Relaxed crystal structures

LiRhTiO4 (Imma), relaxed in r2SCAN:
{"group": "Imma", "cell": {"a": 5.918, "b": 6.11, "c": 8.186}, "sites": [["Li", "4e", 0, 0.25, 0.6296], ["Rh", "4a", 0, 0, 0], ["Ti", "4c", 0.25, 0.25, 0.25], ["O", "8h", 0, 0.0346, 0.2504], ["O", "8i", 0.2295, 0.25, 0.0106]]}

LiRhO2 (I41/amd), relaxed in r2SCAN:
{"group": "I4_1/amd", "origin": 2, "cell": {"a": 4.089, "c": 9.108}, "sites": [["Rh", "4a", 0, 0.75, 0.125], ["Li", "4b", 0, 0.25, 0.375], ["O", "8e", 0, 0.75, 0.3498]]}

Li2TiO2 (P63/mmc), relaxed in r2SCAN:
{"group": "P6_3/mmc", "cell": {"a": 2.97, "c": 10.961}, "sites": [["Ti", "2b", 0, 0, 0.25], ["O", "4f", "1/3", "2/3", 0.1249], ["Li", "4f", "1/3", "2/3", 0.9336]]}

Li2TiO2 (R3m), relaxed in r2SCAN:
{"group": "R3m", "cell": {"a": 2.929, "c": 17.245}, "sites": [["Ti", "3a", 0, 0, 0], ["O", "3a", 0, 0, 0.4151], ["O", "3a", 0, 0, 0.2519], ["Li", "3a", 0, 0, 0.1327], ["Li", "3a", 0, 0, 0.5514]]}

Li2TiO2 (P3m1), relaxed in r2SCAN:
{"group": "P3m1", "cell": {"a": 2.839, "c": 7.972}, "sites": [["Ti", "1a", 0, 0, 0], ["O", "1b", "1/3", "2/3", 0.1612], ["O", "1b", "1/3", "2/3", 0.8382], ["Li", "1c", "2/3", "1/3", 0.2918], ["Li", "1a", 0, 0, 0.6893]]}

Li2Ti2O3 (R-3m), relaxed in r2SCAN:
{"group": "R-3m", "cell": {"a": 2.915, "c": 24.825}, "sites": [["O", "3a", 0, 0, 0], ["O", "6c", 0, 0, 0.1106], ["Ti", "6c", 0, 0, 0.3883], ["Li", "6c", 0, 0, 0.1964]]}

Li2TiO2 (P31m), relaxed in r2SCAN:
{"group": "P31m", "cell": {"a": 5.225, "c": 5.503}, "sites": [["Ti", "3c", 0.2859, 0, 0], ["O", "1a", 0, 0, 0.2782], ["O", "2b", "1/3", "2/3", 0.2265], ["O", "3c", 0.6672, 0, 0.7546], ["Li", "3c", 0.6527, 0, 0.3627], ["Li", "1a", 0, 0, 0.6176], ["Li", "2b", "1/3", "2/3", 0.6499]]}

Li2TiO2 (P21/m), relaxed in r2SCAN:
{"group": "P2_1/m", "cell": {"a": 5.27, "b": 2.913, "c": 5.635, "beta": 89.62}, "sites": [["Ti", "2e", 0.2065, 0.25, 0.0007], ["O", "2e", 0.5866, 0.25, 0.2177], ["O", "2e", 0.9065, 0.25, 0.731], ["Li", "2e", 0.9022, 0.25, 0.3743], ["Li", "2e", 0.5698, 0.25, 0.6566]]}
